Relaxed crystal structures

LaAg4Zn2 (I4/mmm), relaxed in r2SCAN:
{"group": "I4/mmm", "cell": {"a": 7.055, "c": 5.359}, "sites": [["La", "2a", 0, 0, 0], ["Ag", "8h", 0.3046, 0.3046, 0], ["Zn", "4d", 0, 0.5, 0.25]]}

La3Ag4In4 (Immm), relaxed in r2SCAN:
{"group": "Immm", "cell": {"a": 4.763, "b": 7.581, "c": 15.57}, "sites": [["La", "2a", 0, 0, 0], ["La", "4j", 0.5, 0, 0.3698], ["Ag", "8l", 0, 0.3098, 0.3294], ["In", "4h", 0, 0.1889, 0.5], ["In", "4i", 0, 0, 0.2178]]}

La4Mg3Ag10 (Cmce), relaxed in r2SCAN:
{"group": "Cmce", "cell": {"a": 14.337, "b": 10.334, "c": 10.416}, "sites": [["La", "8d", 0.2972, 0, 0], ["La", "8f", 0, 0.198, 0.2978], ["Mg", "4a", 0, 0, 0], ["Mg", "8e", 0.25, 0.2354, 0.25], ["Ag", "8f", 0, 0.0967, 0.5955], ["Ag", "16g", 0.1354, 0.2022, 0.0273], ["Ag", "16g", 0.1376, 0.0326, 0.7966]]}

La4Ag3Ga (Amm2), relaxed in r2SCAN:
{"group": "Amm2", "cell": {"a": 9.623, "b": 3.975, "c": 11.912}, "sites": [["La", "2a", 0, 0, 0.1499], ["La", "2b", 0.5, 0, 0.14], ["La", "4c", 0.2445, 0, 0.8598], ["Ga", "2a", 0, 0, 0.4285], ["Ag", "2b", 0.5, 0, 0.4258], ["Ag", "4c", 0.2465, 0, 0.574]]}

La4Ag3Ga (C2/m), no spin, relaxed in r2SCAN:
{"group": "C2/m", "cell": {"a": 11.513, "b": 4.168, "c": 19.117, "beta": 89.32}, "sites": [["La", "4i", 0.1495, 0, 0.0614], ["La", "4i", 0.8687, 0, 0.1782], ["La", "4i", 0.1418, 0, 0.3091], ["La", "4i", 0.8622, 0, 0.4364], ["Ga", "4i", 0.4288, 0, 0.0537], ["Ag", "4i", 0.5779, 0, 0.1841], ["Ag", "4i", 0.426, 0, 0.3097], ["Ag", "4i", 0.5764, 0, 0.4361]]}

LaMg2Ag4 (I4/mmm), relaxed in r2SCAN:
{"group": "I4/mmm", "cell": {"a": 7.179, "c": 5.658}, "sites": [["La", "2a", 0, 0, 0], ["Ag", "8h", 0.3063, 0.3063, 0], ["Mg", "4d", 0, 0.5, 0.25]]}
